Relaxed structures from a DFT study of Al(CH3)3 adsorbed on Mo(110) precovered with 5.3 Br per nm²

They can include metastable forms and reference structures, such as a clean host or a free molecule. Learned potentials proposed many of the starting structures, and made any amorphous part.

A slab (AlBr6C3H9Mo64), relaxed in rev-vdW-DF2 with the first 32 atoms held:
83
Lattice="10.9074 0 0 -3.6358 10.2836 0 0 0 27.5" pbc="T T F"
Mo 0 0 6
Mo 2.727 0 6
Mo 5.454 0 6
Mo 8.181 0 6
Mo -0.909 2.571 6
Mo 1.818 2.571 6
Mo 4.545 2.571 6
Mo 7.272 2.571 6
Mo -1.818 5.142 6
Mo 0.909 5.142 6
Mo 3.636 5.142 6
Mo 6.363 5.142 6
Mo -2.727 7.713 6
Mo 0 7.713 6
Mo 2.727 7.713 6
Mo 5.454 7.713 6
Mo 0.909 1.285 8.226
Mo 3.636 1.285 8.226
Mo 6.363 1.285 8.226
Mo 9.089 1.285 8.226
Mo 0 3.856 8.226
Mo 2.727 3.856 8.226
Mo 5.454 3.856 8.226
Mo 8.181 3.856 8.226
Mo -0.909 6.427 8.226
Mo 1.818 6.427 8.226
Mo 4.545 6.427 8.226
Mo 7.272 6.427 8.226
Mo -1.818 8.998 8.226
Mo 0.909 8.998 8.226
Mo 3.636 8.998 8.226
Mo 6.363 8.998 8.226
Mo 8.204 0.004 10.45
Mo 7.302 2.549 10.407
Mo 10.005 2.547 10.449
Mo -1.807 5.127 10.442
Mo 1.835 10.281 10.441
Mo 2.715 0.005 10.479
Mo 10.89 0.012 10.479
Mo 1.809 2.576 10.458
Mo 4.527 2.581 10.46
Mo 0.911 5.136 10.462
Mo 3.616 5.157 10.52
Mo 6.345 5.155 10.458
Mo 0.007 7.71 10.488
Mo 2.736 7.713 10.457
Mo 5.445 7.721 10.456
Mo 8.176 7.717 10.485
Mo 5.555 3.788 12.5
Mo 6.355 1.224 12.603
Mo 3.615 1.343 12.591
Mo 0.018 3.876 12.562
Mo 8.235 3.881 12.593
Mo 7.204 6.436 12.583
Mo -1.885 9.047 12.615
Mo 0.89 9.003 12.626
Mo 3.613 8.981 12.562
Mo 0.957 1.292 12.714
Mo 9.014 1.34 12.676
Mo 2.766 3.843 12.75
Mo -0.931 6.429 12.664
Mo 1.785 6.443 12.666
Mo 4.567 6.4 12.748
Mo 6.371 8.956 12.713
H 8.029 2.041 14.561
H 1.959 1.72 14.694
H 6.3 7.867 14.694
Al 10.37 0.383 14.807
Br 4.981 0.863 14.835
Br 4.587 4.497 14.766
Br 1.137 4.702 14.773
Br 8.206 5.349 14.798
Br 3.205 7.654 14.768
Br -0.653 8.207 14.763
C 8.763 1.524 15.239
C 1.186 1.236 15.35
C 6.499 8.757 15.348
H 9.162 2.351 15.848
H 1.749 0.458 15.889
H 8.116 0.874 15.852
H 7.42 8.486 15.888
H 0.901 2.046 16.042
H 5.641 8.759 16.04

A slab (AlBr6C3H9Mo64), relaxed in rev-vdW-DF2 with the first 32 atoms held:
83
Lattice="10.9074 0 0 -3.6358 10.2836 0 0 0 27.5" pbc="T T F"
Mo 0 0 6
Mo 2.727 0 6
Mo 5.454 0 6
Mo 8.181 0 6
Mo -0.909 2.571 6
Mo 1.818 2.571 6
Mo 4.545 2.571 6
Mo 7.272 2.571 6
Mo -1.818 5.142 6
Mo 0.909 5.142 6
Mo 3.636 5.142 6
Mo 6.363 5.142 6
Mo -2.727 7.713 6
Mo 0 7.713 6
Mo 2.727 7.713 6
Mo 5.454 7.713 6
Mo 0.909 1.285 8.226
Mo 3.636 1.285 8.226
Mo 6.363 1.285 8.226
Mo 9.089 1.285 8.226
Mo 0 3.856 8.226
Mo 2.727 3.856 8.226
Mo 5.454 3.856 8.226
Mo 8.181 3.856 8.226
Mo -0.909 6.427 8.226
Mo 1.818 6.427 8.226
Mo 4.545 6.427 8.226
Mo 7.272 6.427 8.226
Mo -1.818 8.998 8.226
Mo 0.909 8.998 8.226
Mo 3.636 8.998 8.226
Mo 6.363 8.998 8.226
Mo 2.734 0.005 10.441
Mo 1.831 2.571 10.415
Mo 1.813 10.279 10.432
Mo 4.535 2.597 10.47
Mo 7.252 2.572 10.454
Mo 9.985 2.578 10.466
Mo -1.811 5.141 10.457
Mo 0.929 5.133 10.485
Mo 6.356 5.116 10.462
Mo 3.622 5.159 10.472
Mo 0.017 7.708 10.474
Mo 2.735 7.712 10.47
Mo 5.471 7.717 10.473
Mo 8.171 7.726 10.464
Mo -3.622 10.278 10.479
Mo 4.57 10.262 10.476
Mo 0.888 1.264 12.586
Mo 3.572 1.259 12.57
Mo 6.411 1.284 12.608
Mo 9.057 1.312 12.56
Mo 0.049 3.788 12.561
Mo 5.377 3.955 12.636
Mo -0.909 6.362 12.61
Mo 7.292 6.427 12.566
Mo 4.612 6.48 12.646
Mo -1.769 8.944 12.625
Mo 0.978 8.984 12.624
Mo 3.541 9.102 12.595
Mo 2.72 3.776 12.743
Mo 8.17 3.868 12.72
Mo 1.821 6.439 12.736
Mo 6.412 8.974 12.904
H 0.895 7.032 14.607
Br 6.528 2.877 14.739
Br 10.348 0.753 14.779
Br -1.12 4.578 14.768
Br 7.994 7.707 14.785
Br 4.626 8.232 14.758
Br -0.099 10.017 14.78
H 1.693 2.691 14.856
Al 3.338 5.27 14.897
C 2.533 3.34 15.136
C 1.724 6.546 15.193
H 3.356 2.706 15.495
H 2.173 7.377 15.757
H 1.161 5.897 15.886
H 2.124 3.874 16.021
H 5.556 5.673 16.226
C 4.525 5.392 16.486
H 4.567 4.419 17.002
H 4.149 6.137 17.207

A slab (AlBr6C3H9Mo64), relaxed in rev-vdW-DF2 with the first 32 atoms held:
83
Lattice="10.9074 0 0 -3.6358 10.2836 0 0 0 27.5" pbc="T T F"
Mo 0 0 6
Mo 2.727 0 6
Mo 5.454 0 6
Mo 8.181 0 6
Mo -0.909 2.571 6
Mo 1.818 2.571 6
Mo 4.545 2.571 6
Mo 7.272 2.571 6
Mo -1.818 5.142 6
Mo 0.909 5.142 6
Mo 3.636 5.142 6
Mo 6.363 5.142 6
Mo -2.727 7.713 6
Mo 0 7.713 6
Mo 2.727 7.713 6
Mo 5.454 7.713 6
Mo 0.909 1.285 8.226
Mo 3.636 1.285 8.226
Mo 6.363 1.285 8.226
Mo 9.089 1.285 8.226
Mo 0 3.856 8.226
Mo 2.727 3.856 8.226
Mo 5.454 3.856 8.226
Mo 8.181 3.856 8.226
Mo -0.909 6.427 8.226
Mo 1.818 6.427 8.226
Mo 4.545 6.427 8.226
Mo 7.272 6.427 8.226
Mo -1.818 8.998 8.226
Mo 0.909 8.998 8.226
Mo 3.636 8.998 8.226
Mo 6.363 8.998 8.226
Mo 8.173 0.016 10.444
Mo 0.892 5.144 10.444
Mo 6.38 5.13 10.441
Mo -0.89 10.27 10.429
Mo 5.453 0.002 10.451
Mo -0.901 2.565 10.452
Mo 1.824 2.59 10.462
Mo 4.54 2.571 10.459
Mo 7.286 2.58 10.455
Mo 3.63 5.147 10.475
Mo 9.086 5.125 10.455
Mo -2.728 7.717 10.459
Mo -0.002 7.713 10.451
Mo 2.708 7.726 10.528
Mo 5.446 7.716 10.475
Mo 7.256 10.272 10.462
Mo 0.931 1.271 12.512
Mo 6.365 1.256 12.512
Mo 8.245 3.811 12.548
Mo -0.88 6.435 12.513
Mo 2.632 3.946 12.588
Mo 4.622 6.372 12.561
Mo 6.247 9.058 12.588
Mo 3.598 1.317 12.663
Mo 5.446 3.853 12.71
Mo 1.847 6.431 12.746
Mo 7.273 6.435 12.71
Mo -1.862 9.023 12.662
Mo 3.642 8.969 12.746
Mo 0.773 9.094 12.667
Mo 9.119 1.284 12.794
Mo 0.009 3.829 12.795
H 7.93 1.503 14.702
H -0.622 4.876 14.715
Br 0.16 7.412 14.723
Br 2.152 10.235 14.724
Br 3.778 3.052 14.758
Br 7.126 4.602 14.764
Br 3.64 7.068 14.828
Br 7.472 8.276 14.759
Al -0.063 1.975 14.917
C 8.903 1.323 15.209
C -0.102 4.025 15.205
H 8.881 0.308 15.627
H 0.847 4.397 15.613
H 1.812 0.527 16.042
H 8.833 2.046 16.045
H -0.789 3.828 16.052
C 1.03 1.215 16.394
H 1.527 2.023 16.956
H 0.388 0.66 17.098

A slab (AlBr6C3H9Mo64), relaxed in rev-vdW-DF2 with the first 32 atoms held:
83
Lattice="10.9074 0 0 -3.6358 10.2836 0 0 0 27.5" pbc="T T F"
Mo 0 0 6
Mo 2.727 0 6
Mo 5.454 0 6
Mo 8.181 0 6
Mo -0.909 2.571 6
Mo 1.818 2.571 6
Mo 4.545 2.571 6
Mo 7.272 2.571 6
Mo -1.818 5.142 6
Mo 0.909 5.142 6
Mo 3.636 5.142 6
Mo 6.363 5.142 6
Mo -2.727 7.713 6
Mo 0 7.713 6
Mo 2.727 7.713 6
Mo 5.454 7.713 6
Mo 0.909 1.285 8.226
Mo 3.636 1.285 8.226
Mo 6.363 1.285 8.226
Mo 9.089 1.285 8.226
Mo 0 3.856 8.226
Mo 2.727 3.856 8.226
Mo 5.454 3.856 8.226
Mo 8.181 3.856 8.226
Mo -0.909 6.427 8.226
Mo 1.818 6.427 8.226
Mo 4.545 6.427 8.226
Mo 7.272 6.427 8.226
Mo -1.818 8.998 8.226
Mo 0.909 8.998 8.226
Mo 3.636 8.998 8.226
Mo 6.363 8.998 8.226
Mo 8.173 0.016 10.444
Mo 0.892 5.144 10.444
Mo 6.38 5.13 10.441
Mo -0.89 10.271 10.429
Mo 5.453 0.002 10.452
Mo -0.901 2.566 10.452
Mo 1.824 2.59 10.461
Mo 4.541 2.571 10.459
Mo 7.286 2.58 10.455
Mo 3.63 5.147 10.475
Mo 9.086 5.125 10.455
Mo -2.728 7.717 10.459
Mo -0.002 7.713 10.451
Mo 2.708 7.726 10.528
Mo 5.447 7.716 10.475
Mo 7.256 10.272 10.461
Mo 0.93 1.271 12.511
Mo 6.364 1.256 12.513
Mo 8.245 3.811 12.549
Mo -0.881 6.436 12.513
Mo 2.632 3.945 12.589
Mo 4.623 6.372 12.56
Mo 6.248 9.058 12.588
Mo 3.598 1.318 12.661
Mo 5.446 3.851 12.711
Mo 1.848 6.431 12.746
Mo 7.274 6.436 12.711
Mo -1.861 9.023 12.661
Mo 3.643 8.969 12.746
Mo 0.774 9.094 12.669
Mo 9.119 1.285 12.795
Mo 0.011 3.829 12.793
H 7.924 1.518 14.717
H -0.605 4.879 14.707
Br 0.161 7.412 14.724
Br 2.153 10.234 14.723
Br 3.777 3.05 14.76
Br 7.125 4.603 14.764
Br 3.641 7.067 14.827
Br 7.474 8.278 14.759
Al -0.065 1.975 14.918
C 8.901 1.317 15.208
C -0.1 4.023 15.207
H 8.874 0.296 15.611
H 0.851 4.386 15.619
H 1.885 0.624 16.037
H 8.852 2.026 16.058
H -0.796 3.841 16.05
C 1.023 1.206 16.394
H 0.405 0.538 17.016
H 1.408 2.01 17.042

A slab (AlBr6C3H9Mo64), relaxed in rev-vdW-DF2 with the first 32 atoms held:
83
Lattice="10.9074 0 0 -3.6358 10.2836 0 0 0 27.5" pbc="T T F"
Mo 0 0 6
Mo 2.727 0 6
Mo 5.454 0 6
Mo 8.181 0 6
Mo -0.909 2.571 6
Mo 1.818 2.571 6
Mo 4.545 2.571 6
Mo 7.272 2.571 6
Mo -1.818 5.142 6
Mo 0.909 5.142 6
Mo 3.636 5.142 6
Mo 6.363 5.142 6
Mo -2.727 7.713 6
Mo 0 7.713 6
Mo 2.727 7.713 6
Mo 5.454 7.713 6
Mo 0.909 1.285 8.226
Mo 3.636 1.285 8.226
Mo 6.363 1.285 8.226
Mo 9.089 1.285 8.226
Mo 0 3.856 8.226
Mo 2.727 3.856 8.226
Mo 5.454 3.856 8.226
Mo 8.181 3.856 8.226
Mo -0.909 6.427 8.226
Mo 1.818 6.427 8.226
Mo 4.545 6.427 8.226
Mo 7.272 6.427 8.226
Mo -1.818 8.998 8.226
Mo 0.909 8.998 8.226
Mo 3.636 8.998 8.226
Mo 6.363 8.998 8.226
Mo 1.82 2.598 10.438
Mo 4.558 2.564 10.442
Mo 0.907 5.136 10.439
Mo 2.722 7.719 10.438
Mo 4.542 10.273 10.438
Mo 2.73 0 10.474
Mo 7.259 2.573 10.478
Mo 9.982 2.568 10.46
Mo 3.655 5.132 10.483
Mo 9.087 5.146 10.465
Mo 6.342 5.155 10.457
Mo -0.026 7.737 10.504
Mo 5.442 7.698 10.461
Mo 8.173 7.711 10.472
Mo -3.621 10.275 10.453
Mo 1.82 10.273 10.474
Mo 0.889 1.283 12.539
Mo 8.136 3.926 12.544
Mo 6.369 9.056 12.531
Mo 3.562 1.253 12.607
Mo 6.429 1.261 12.588
Mo 2.798 3.759 12.583
Mo -0.885 6.405 12.568
Mo 4.466 6.479 12.595
Mo 9.096 1.336 12.665
Mo 0.007 3.871 12.716
Mo 1.786 6.373 12.665
Mo 7.278 6.455 12.703
Mo 0.978 8.935 12.656
Mo 3.646 9.044 12.74
Mo 5.423 3.838 12.772
Mo -1.801 9.014 12.883
C -0.224 9.931 14.381
H 3.506 0.728 14.691
Br 1.647 4.573 14.743
H 0.782 9.469 14.67
H 4.593 9.969 14.696
Br -3.525 10.248 14.743
Br 9.232 3.11 14.758
Br 5.571 5.709 14.803
Br -1.972 7.022 14.836
Al 2.564 7.787 14.816
Br 5.74 2.209 14.915
C 3.971 9.222 15.22
H -0.891 9.516 15.154
H 4.67 8.606 15.812
H 3.343 9.823 15.899
H 0.878 6.883 16.585
C 1.873 7.349 16.615
H 2.553 6.658 17.142
H 1.806 8.267 17.222

A slab (AlBr6C3H9Mo64), relaxed in rev-vdW-DF2 with the first 32 atoms held:
83
Lattice="10.9074 0 0 -3.6358 10.2836 0 0 0 27.5" pbc="T T F"
Mo 0 0 6
Mo 2.727 0 6
Mo 5.454 0 6
Mo 8.181 0 6
Mo -0.909 2.571 6
Mo 1.818 2.571 6
Mo 4.545 2.571 6
Mo 7.272 2.571 6
Mo -1.818 5.142 6
Mo 0.909 5.142 6
Mo 3.636 5.142 6
Mo 6.363 5.142 6
Mo -2.727 7.713 6
Mo 0 7.713 6
Mo 2.727 7.713 6
Mo 5.454 7.713 6
Mo 0.909 1.285 8.226
Mo 3.636 1.285 8.226
Mo 6.363 1.285 8.226
Mo 9.089 1.285 8.226
Mo 0 3.856 8.226
Mo 2.727 3.856 8.226
Mo 5.454 3.856 8.226
Mo 8.181 3.856 8.226
Mo -0.909 6.427 8.226
Mo 1.818 6.427 8.226
Mo 4.545 6.427 8.226
Mo 7.272 6.427 8.226
Mo -1.818 8.998 8.226
Mo 0.909 8.998 8.226
Mo 3.636 8.998 8.226
Mo 6.363 8.998 8.226
Mo 3.627 5.125 10.441
Mo 9.087 5.126 10.448
Mo -2.717 7.732 10.444
Mo 2.735 7.732 10.435
Mo 0.006 0.009 10.465
Mo 2.728 0 10.473
Mo 5.457 0.01 10.469
Mo 1.806 2.573 10.489
Mo 4.536 2.561 10.465
Mo 7.272 2.571 10.459
Mo 9.99 2.567 10.474
Mo 0.898 5.148 10.474
Mo 6.358 5.14 10.468
Mo 0.007 7.715 10.475
Mo 5.462 7.71 10.465
Mo 4.535 10.282 10.455
Mo 6.429 1.239 12.649
Mo 9.012 1.327 12.622
Mo 2.833 3.819 12.65
Mo 8.229 3.842 12.639
Mo 5.417 3.95 12.615
Mo -0.937 6.449 12.619
Mo 1.832 6.405 12.603
Mo 7.296 6.391 12.608
Mo 4.523 6.479 12.595
Mo 0.953 8.901 12.622
Mo 6.401 8.914 12.617
Mo 3.557 9.033 12.64
Mo 1.004 1.219 12.656
Mo 3.573 1.36 12.674
Mo -0.073 3.936 12.703
Mo -1.92 9.049 12.665
Br -0.421 1.924 14.743
Br 6.961 4.737 14.74
Br 1.599 4.842 14.736
Br -0.636 8.102 14.743
Br 4.857 8.133 14.735
Br 5.012 1.115 14.889
H 4.23 4.717 16.13
H 2.05 1.855 16.612
C 4.352 4.458 17.194
H 2.795 0.44 17.389
C 2.681 1.533 17.457
Al 4.399 2.503 17.479
H 5.263 4.964 17.552
H 6.946 2.065 17.663
H 3.492 4.905 17.722
H 6.06 0.58 18.085
C 6.049 1.678 18.174
H 2.105 1.742 18.376
H 6.174 1.916 19.245

A slab (AlBr6C3H9Mo64), relaxed in rev-vdW-DF2 with the first 32 atoms held:
83
Lattice="10.9074 0 0 -3.6358 10.2836 0 0 0 27.5" pbc="T T F"
Mo 0 0 6
Mo 2.727 0 6
Mo 5.454 0 6
Mo 8.181 0 6
Mo -0.909 2.571 6
Mo 1.818 2.571 6
Mo 4.545 2.571 6
Mo 7.272 2.571 6
Mo -1.818 5.142 6
Mo 0.909 5.142 6
Mo 3.636 5.142 6
Mo 6.363 5.142 6
Mo -2.727 7.713 6
Mo 0 7.713 6
Mo 2.727 7.713 6
Mo 5.454 7.713 6
Mo 0.909 1.285 8.226
Mo 3.636 1.285 8.226
Mo 6.363 1.285 8.226
Mo 9.089 1.285 8.226
Mo 0 3.856 8.226
Mo 2.727 3.856 8.226
Mo 5.454 3.856 8.226
Mo 8.181 3.856 8.226
Mo -0.909 6.427 8.226
Mo 1.818 6.427 8.226
Mo 4.545 6.427 8.226
Mo 7.272 6.427 8.226
Mo -1.818 8.998 8.226
Mo 0.909 8.998 8.226
Mo 3.636 8.998 8.226
Mo 6.363 8.998 8.226
Mo 3.628 5.124 10.447
Mo 9.088 5.124 10.448
Mo -2.719 7.732 10.446
Mo 2.729 7.731 10.448
Mo 0.008 0.009 10.461
Mo 5.46 0.001 10.479
Mo 8.174 0.001 10.454
Mo 1.805 2.574 10.489
Mo 4.537 2.561 10.461
Mo 7.279 2.57 10.453
Mo 9.992 2.569 10.478
Mo 0.9 5.147 10.474
Mo 6.357 5.141 10.464
Mo 0.008 7.707 10.474
Mo 5.459 7.713 10.464
Mo -0.896 10.28 10.489
Mo 6.434 1.25 12.627
Mo 9.018 1.321 12.627
Mo 8.221 3.84 12.638
Mo 5.418 3.934 12.618
Mo -0.919 6.43 12.614
Mo 1.827 6.425 12.615
Mo 7.287 6.385 12.593
Mo 4.527 6.47 12.594
Mo 6.399 8.919 12.618
Mo 3.595 9.015 12.639
Mo 0.994 1.212 12.661
Mo 3.551 1.358 12.662
Mo 2.838 3.815 12.659
Mo -0.069 3.936 12.701
Mo 0.977 8.919 12.7
Mo -1.929 9.04 12.659
Br 6.926 4.728 14.749
Br 4.961 0.62 14.753
Br -0.419 1.948 14.753
Br 1.658 4.86 14.76
Br -0.755 7.989 14.763
Br 4.892 8.13 14.756
H 8.235 5.267 17.924
H 4.225 7.115 18.041
H 6.765 4.309 18.231
C 7.431 5.076 18.655
H 7.321 9.15 18.875
Al 6.497 6.738 19.142
C 4.535 6.832 19.064
H 4.049 5.867 19.277
H 7.923 4.629 19.536
H -2.291 8.178 19.604
C 7.529 8.345 19.601
H 4.107 7.588 19.739
H 7.25 8.75 20.587

A slab (Br6Mo64), relaxed in rev-vdW-DF2 with the first 32 atoms held:
70
Lattice="10.9074 0 0 -3.6358 10.2836 0 0 0 27.5" pbc="T T F"
Mo 0 0 6
Mo 2.727 0 6
Mo 5.454 0 6
Mo 8.181 0 6
Mo -0.909 2.571 6
Mo 1.818 2.571 6
Mo 4.545 2.571 6
Mo 7.272 2.571 6
Mo -1.818 5.142 6
Mo 0.909 5.142 6
Mo 3.636 5.142 6
Mo 6.363 5.142 6
Mo -2.727 7.713 6
Mo 0 7.713 6
Mo 2.727 7.713 6
Mo 5.454 7.713 6
Mo 0.909 1.285 8.226
Mo 3.636 1.285 8.226
Mo 6.363 1.285 8.226
Mo 9.089 1.285 8.226
Mo 0 3.856 8.226
Mo 2.727 3.856 8.226
Mo 5.454 3.856 8.226
Mo 8.181 3.856 8.226
Mo -0.909 6.427 8.226
Mo 1.818 6.427 8.226
Mo 4.545 6.427 8.226
Mo 7.272 6.427 8.226
Mo -1.818 8.998 8.226
Mo 0.909 8.998 8.226
Mo 3.636 8.998 8.226
Mo 6.363 8.998 8.226
Mo 8.174 0.015 10.439
Mo 7.265 2.6 10.441
Mo 9.994 2.574 10.439
Mo 0.892 5.143 10.439
Mo 6.377 5.131 10.444
Mo 9.059 5.139 10.441
Mo -0.89 10.27 10.441
Mo 1.828 2.561 10.467
Mo 4.544 2.568 10.467
Mo 3.629 5.137 10.474
Mo -2.724 7.715 10.466
Mo 0.003 7.712 10.471
Mo 2.709 7.725 10.537
Mo 5.456 7.721 10.474
Mo -3.623 10.277 10.467
Mo 1.819 10.281 10.471
Mo 4.628 6.368 12.544
Mo 0.908 1.287 12.571
Mo 6.403 1.265 12.553
Mo 9.096 1.29 12.585
Mo -0.004 3.849 12.586
Mo 8.239 3.815 12.584
Mo 2.612 3.932 12.616
Mo -0.876 6.396 12.553
Mo -1.853 9.017 12.649
Mo 6.253 9.081 12.616
Mo 3.607 1.312 12.65
Mo 5.446 3.834 12.707
Mo 7.29 6.442 12.707
Mo 0.773 9.094 12.703
Mo 1.858 6.398 12.767
Mo 3.677 8.97 12.768
Br 3.765 3.01 14.76
Br 7.104 4.617 14.761
Br 3.657 7.055 14.805
Br 0.217 7.27 14.756
Br 7.507 8.303 14.761
Br 2.305 10.229 14.756
